Relaxed point defects in NbInZn2N4 (Pm)

Each is one defect in a periodic cell, named by the atoms that it adds and removes. Nearby atoms may have rearranged, and its site needn't be the most stable one. Unless it was free, the lattice is the bulk crystal's, which may come from another functional.

La in place of one Zn atom (In8LaN32Nb8Zn15, charge +1), loosely relaxed in r2SCAN+rVV10:
64
Lattice="-5.7391 -6.2145 5.1695 5.7391 -6.2145 -5.1695 6.0085 -6.2145 5.4567" pbc="T T T"
Zn 4.746 -7.769 -2.233
Zn 7.708 -9.42 -2.086
N 3.69 -9.314 -1.404
N 3.723 -6.215 -1.341
N 6.591 -10.89 -1.147
N 6.509 -7.812 -1.131
In 3.174 -10.866 0.012
In 3.073 -7.776 0.14
Nb 0.198 -6.213 0.104
In 3.074 -4.653 0.14
Nb 0.258 -9.353 0.158
Nb 0.258 -3.068 0.158
Nb 6.121 -12.427 0.308
In 8.994 -10.869 0.33
Nb 6.092 -9.328 0.29
N 1.832 -12.432 0.676
N -0.802 -10.89 0.986
N -0.759 -7.811 1.022
N -0.758 -4.623 1.021
N -0.805 -1.545 0.989
N 1.898 -9.407 1.145
N 1.862 -6.215 1.131
N 1.897 -3.025 1.145
N 5.017 -10.905 1.174
N 5.011 -7.794 1.161
N 7.749 -12.43 1.296
N 7.722 -9.328 1.275
La 2.161 -12.424 2.916
Zn -0.993 -10.877 2.934
Zn -0.904 -7.774 2.948
Zn -0.906 -4.659 2.948
Zn 5.024 -14.051 3.138
Zn 5.02 -10.812 3.14
Zn 1.968 -9.22 3.083
Zn 4.836 -7.827 3.093
Zn 2.033 -6.214 3.067
Zn 7.866 -15.536 3.205
Zn 7.909 -12.433 3.231
Zn 7.866 -9.334 3.204
N -2.035 -6.217 3.659
N -2.05 -9.333 3.763
N 3.769 -15.49 3.953
N 0.77 -10.832 4.032
N 3.768 -9.372 3.953
N 0.852 -7.754 4.027
N 6.665 -7.822 4.04
N 3.86 -6.217 3.981
N 6.796 -14.007 4.156
N 4.178 -12.433 4.173
N 6.794 -10.861 4.156
In -2.564 -7.784 5.181
Nb 0.242 -12.427 5.512
Nb 0.352 -9.33 5.46
In 3.256 -7.777 5.502
In 3.301 -14.01 5.567
In 3.301 -10.854 5.567
N -0.733 -10.853 6.334
N -0.716 -7.742 6.34
N 1.973 -12.431 6.357
N 1.984 -9.322 6.444
Zn 2.148 -12.435 8.301
Zn -0.904 -10.819 8.264
N 0.925 -10.832 9.21
Nb 0.402 -12.429 10.485

La in place of one Zn atom (In8LaN32Nb8Zn15, charge -1), loosely relaxed in r2SCAN+rVV10:
64
Lattice="-5.7391 -6.2145 5.1695 5.7391 -6.2145 -5.1695 6.0085 -6.2145 5.4567" pbc="T T T"
Zn 4.739 -7.767 -2.241
Zn 7.721 -9.436 -2.087
N 3.689 -9.298 -1.398
N 3.741 -6.205 -1.346
N 6.552 -7.86 -1.215
In 3.197 -10.851 0.034
Nb 0.206 -6.24 0.076
Nb 0.249 -9.373 0.156
In 3.095 -7.76 0.172
In 3.099 -4.65 0.172
Nb 0.255 -3.092 0.157
Nb 6.127 -12.416 0.32
In 8.965 -10.853 0.335
Nb 6.089 -9.181 0.287
N 1.826 -12.421 0.664
N -0.816 -10.871 0.99
N -0.744 -7.795 1.035
N -0.74 -4.617 1.038
N -0.81 -1.537 0.983
N 1.888 -9.397 1.135
N 1.854 -6.203 1.121
N 1.891 -3.021 1.135
N 5.024 -10.899 1.168
N 4.956 -7.787 1.209
N 7.76 -12.418 1.316
N 7.74 -9.301 1.282
La 2.192 -12.408 2.918
Zn -1.001 -10.858 2.934
Zn -0.877 -7.746 2.971
Zn -0.875 -4.653 2.973
Zn 5.015 -14.038 3.116
Zn 5.025 -10.792 3.118
Zn 1.981 -9.182 3.082
Zn 4.818 -7.805 3.105
Zn 2.023 -6.204 3.066
Zn 7.864 -15.508 3.209
Zn 7.932 -12.395 3.239
Zn 7.867 -9.295 3.207
N -2.043 -6.2 3.663
N -2.048 -9.32 3.769
N 3.783 -15.468 3.97
N 0.808 -10.757 3.958
N 3.782 -9.365 3.968
N 6.661 -7.793 4.036
N 0.873 -7.713 4.014
N 3.85 -6.202 4.01
N 0.874 -4.692 4.015
N 6.795 -13.974 4.143
N 6.795 -10.831 4.147
N 4.201 -12.414 4.188
In -2.542 -7.773 5.205
Nb 0.338 -12.418 5.423
Nb 0.35 -9.436 5.46
In 3.228 -7.769 5.505
In 3.322 -14 5.574
In 3.328 -10.834 5.578
N -0.714 -7.722 6.337
N 2.024 -12.416 6.36
N -0.781 -10.832 6.382
N 2.003 -9.321 6.454
Zn 2.14 -12.402 8.3
Zn -0.918 -10.816 8.278
N 0.922 -10.804 9.22
Nb 0.393 -12.449 10.482

La in place of one Zn atom (In8LaN32Nb8Zn15, atomic moments summing to 0.9 μB), loosely relaxed in r2SCAN+rVV10:
64
Lattice="-5.7391 -6.2145 5.1695 5.7391 -6.2145 -5.1695 6.0085 -6.2145 5.4567" pbc="T T T"
Zn 4.734 -7.775 -2.238
Zn 7.714 -9.444 -2.086
N 3.683 -9.313 -1.402
N 3.728 -6.216 -1.345
N 6.52 -7.857 -1.169
In 3.184 -10.862 0.026
Nb 0.201 -6.208 0.091
Nb 0.253 -9.349 0.159
In 3.085 -7.774 0.159
In 3.085 -4.657 0.159
Nb 0.251 -3.071 0.159
Nb 6.124 -12.431 0.31
In 8.983 -10.87 0.333
Nb 6.084 -9.263 0.294
N 1.827 -12.431 0.671
N -0.806 -10.887 0.985
N -0.753 -7.805 1.029
N -0.754 -4.627 1.029
N -0.809 -1.546 0.986
N 1.89 -9.405 1.143
N 1.854 -6.216 1.126
N 1.889 -3.026 1.143
N 5.021 -10.911 1.168
N 4.98 -7.807 1.186
N 7.753 -12.431 1.303
N 7.731 -9.322 1.277
La 2.174 -12.43 2.915
Zn -1.005 -10.871 2.931
Zn -0.899 -7.771 2.96
Zn -0.9 -4.663 2.96
Zn 5.017 -14.049 3.126
Zn 5.015 -10.813 3.125
Zn 1.974 -9.202 3.084
Zn 4.827 -7.825 3.099
Zn 2.024 -6.215 3.066
Zn 7.862 -15.533 3.206
Zn 7.914 -12.436 3.233
Zn 7.861 -9.337 3.205
N -2.041 -6.217 3.664
N -2.057 -9.334 3.766
N 3.773 -15.486 3.961
N 0.78 -10.789 4.001
N 3.773 -9.376 3.96
N 6.661 -7.823 4.043
N 0.857 -7.739 4.017
N 3.852 -6.216 3.99
N 0.857 -4.694 4.018
N 6.787 -10.864 4.15
N 6.788 -14.004 4.15
N 4.178 -12.432 4.176
In -2.555 -7.785 5.196
Nb 0.292 -12.431 5.462
Nb 0.346 -9.382 5.464
In 3.242 -7.778 5.502
In 3.315 -14.015 5.57
In 3.313 -10.848 5.57
N -0.718 -7.736 6.338
N 1.999 -12.432 6.355
N -0.758 -10.839 6.355
N 1.992 -9.325 6.447
Zn 2.149 -12.434 8.298
Zn -0.912 -10.822 8.268
N 0.923 -10.83 9.209
Nb 0.395 -12.424 10.475

La in place of one Zn atom (In8LaN32Nb8Zn15, charge +1), loosely relaxed in HSE06:
64
Lattice="-5.7391 -6.2145 5.1695 5.7391 -6.2145 -5.1695 6.0085 -6.2145 5.4567" pbc="T T T"
Zn 4.741 -7.769 -2.233
Zn 7.714 -9.423 -2.091
N 3.682 -9.312 -1.39
N 3.721 -6.216 -1.327
N 6.587 -10.886 -1.131
N 6.51 -7.808 -1.118
In 3.18 -10.865 0.019
In 3.077 -7.778 0.135
Nb 0.206 -6.211 0.101
In 3.077 -4.653 0.134
Nb 0.259 -9.352 0.161
Nb 0.259 -3.07 0.161
Nb 6.125 -12.433 0.307
In 9.003 -10.871 0.324
Nb 6.103 -9.321 0.288
N 1.835 -12.431 0.674
N -0.795 -10.89 0.974
N -0.755 -7.807 1.007
N -0.754 -4.625 1.008
N -0.798 -1.544 0.975
N 1.886 -9.401 1.132
N 1.851 -6.215 1.116
N 1.886 -3.031 1.131
N 5.038 -10.901 1.155
N 5.015 -7.799 1.156
N 7.742 -12.43 1.279
N 7.72 -9.327 1.259
La 2.151 -12.43 2.915
Zn -0.997 -10.877 2.936
Zn -0.913 -7.774 2.947
Zn -0.914 -4.659 2.948
Zn 5.018 -14.048 3.137
Zn 5.017 -10.814 3.136
Zn 1.975 -9.221 3.079
Zn 4.839 -7.826 3.101
Zn 2.025 -6.214 3.065
Zn 7.862 -15.532 3.203
Zn 7.909 -12.433 3.229
Zn 7.862 -9.334 3.203
N -2.036 -6.216 3.678
N -2.057 -9.335 3.778
N 3.768 -15.492 3.962
N 3.767 -9.372 3.963
N 0.849 -7.759 4.037
N 3.849 -6.216 3.986
N 0.769 -10.837 4.056
N 6.665 -7.817 4.063
N 6.786 -14.004 4.171
N 4.159 -12.432 4.176
N 6.785 -10.863 4.17
Nb -5.589 -6.212 5.033
In -2.558 -7.783 5.189
Nb 0.235 -12.436 5.532
Nb 0.362 -9.324 5.459
In 3.263 -7.775 5.493
In 3.307 -14.01 5.558
In 3.307 -10.853 5.56
N 1.965 -12.432 6.341
N -0.722 -10.85 6.324
N -0.703 -7.744 6.326
N 1.981 -9.321 6.429
Zn 2.155 -12.434 8.296
Zn -0.9 -10.823 8.269
N 0.926 -10.836 9.231

La in place of one Zn atom (In8LaN32Nb8Zn15, atomic moments summing to 0.9 μB), loosely relaxed in HSE06:
64
Lattice="-5.7391 -6.2145 5.1695 5.7391 -6.2145 -5.1695 6.0085 -6.2145 5.4567" pbc="T T T"
Zn 4.729 -7.781 -2.231
Zn 7.711 -9.449 -2.087
N 3.673 -9.316 -1.385
N 3.729 -6.216 -1.326
N 6.523 -7.862 -1.151
In 3.191 -10.866 0.038
Nb 0.208 -6.207 0.089
Nb 0.251 -9.346 0.163
In 3.091 -7.776 0.156
In 3.09 -4.655 0.155
Nb 0.25 -3.07 0.164
Nb 6.132 -12.432 0.315
In 8.986 -10.87 0.328
Nb 6.091 -9.263 0.299
N 1.83 -12.43 0.696
N -0.803 -10.882 0.979
N -0.748 -7.803 1.018
N -0.748 -4.629 1.018
N -0.805 -1.55 0.981
N 1.877 -9.4 1.13
N 1.845 -6.216 1.111
N 1.877 -3.029 1.13
N 5.037 -10.913 1.154
N 4.988 -7.823 1.179
N 7.752 -12.431 1.297
N 7.729 -9.32 1.267
La 2.151 -12.433 2.939
Zn -1.009 -10.867 2.937
Zn -0.901 -7.766 2.963
Zn -0.902 -4.668 2.964
Zn 5.009 -14.05 3.124
Zn 5.008 -10.813 3.124
Zn 1.973 -9.2 3.082
Zn 4.827 -7.821 3.102
Zn 2.022 -6.216 3.068
Zn 7.855 -15.537 3.206
Zn 7.918 -12.436 3.238
Zn 7.856 -9.331 3.207
N -2.051 -6.216 3.685
N -2.065 -9.332 3.784
N 3.766 -15.488 3.971
N 0.786 -10.788 4.017
N 3.767 -9.375 3.972
N 0.854 -7.737 4.032
N 3.849 -6.217 4.006
N 0.854 -4.697 4.033
N 6.657 -7.815 4.073
N 6.779 -14.004 4.165
N 4.155 -12.432 4.177
N 6.779 -10.864 4.166
Nb -5.595 -6.209 5.043
In -2.549 -7.782 5.206
Nb 0.298 -12.432 5.467
Nb 0.351 -9.386 5.468
In 3.246 -7.777 5.498
In 3.32 -14.016 5.566
In 3.319 -10.846 5.566
N 1.997 -12.431 6.344
N -0.751 -10.825 6.348
N -0.703 -7.736 6.323
N 1.99 -9.328 6.436
Zn 2.147 -12.434 8.298
Zn -0.914 -10.826 8.271
N 0.919 -10.839 9.238

La in place of one Zn atom (In8LaN32Nb8Zn15, charge -1), loosely relaxed in HSE06:
64
Lattice="-5.7391 -6.2145 5.1695 5.7391 -6.2145 -5.1695 6.0085 -6.2145 5.4567" pbc="T T T"
Zn 4.74 -7.766 -2.244
Zn 7.721 -9.437 -2.09
N 3.687 -9.296 -1.386
N 3.741 -6.203 -1.334
N 6.556 -7.864 -1.201
In 3.203 -10.852 0.04
Nb 0.212 -6.247 0.078
Nb 0.25 -9.378 0.153
In 3.099 -7.762 0.164
In 3.104 -4.65 0.167
Nb 0.256 -3.101 0.153
Nb 6.135 -12.415 0.321
In 8.966 -10.853 0.326
Nb 6.097 -9.173 0.285
N 1.826 -12.423 0.687
N -0.813 -10.868 0.976
N -0.74 -7.792 1.021
N -0.738 -4.621 1.023
N -0.805 -1.541 0.968
N 5.04 -10.899 1.15
N 1.878 -9.396 1.118
N 1.849 -6.204 1.102
N 1.881 -3.027 1.118
N 4.965 -7.797 1.2
N 7.757 -12.416 1.308
N 7.739 -9.297 1.268
Zn -1.001 -10.853 2.932
La 2.166 -12.407 2.963
Zn -0.885 -7.749 2.971
Zn -0.882 -4.66 2.971
Zn 5.011 -14.035 3.11
Zn 5.014 -10.792 3.111
Zn 1.977 -9.178 3.079
Zn 4.816 -7.797 3.105
Zn 2.017 -6.201 3.066
Zn 7.866 -15.51 3.205
Zn 7.929 -12.394 3.24
Zn 7.865 -9.296 3.202
N -2.054 -6.203 3.683
N -2.055 -9.323 3.785
N 3.782 -15.468 3.975
N 0.812 -10.749 3.974
N 3.776 -9.361 3.974
N 0.866 -7.709 4.023
N 3.844 -6.2 4.019
N 0.868 -4.694 4.024
N 6.66 -7.785 4.059
N 6.787 -13.972 4.158
N 4.191 -12.414 4.192
N 6.784 -10.83 4.159
In -2.536 -7.773 5.213
Nb 0.357 -12.417 5.41
Nb 0.358 -9.443 5.461
In 3.228 -7.766 5.497
In 3.324 -14.001 5.566
In 3.33 -10.83 5.57
N 2.024 -12.414 6.347
N -0.699 -7.72 6.32
N -0.77 -10.82 6.375
N 2.002 -9.321 6.442
Zn 2.141 -12.401 8.297
Zn -0.915 -10.821 8.281
N 0.923 -10.811 9.245
Nb 0.408 -12.455 10.498
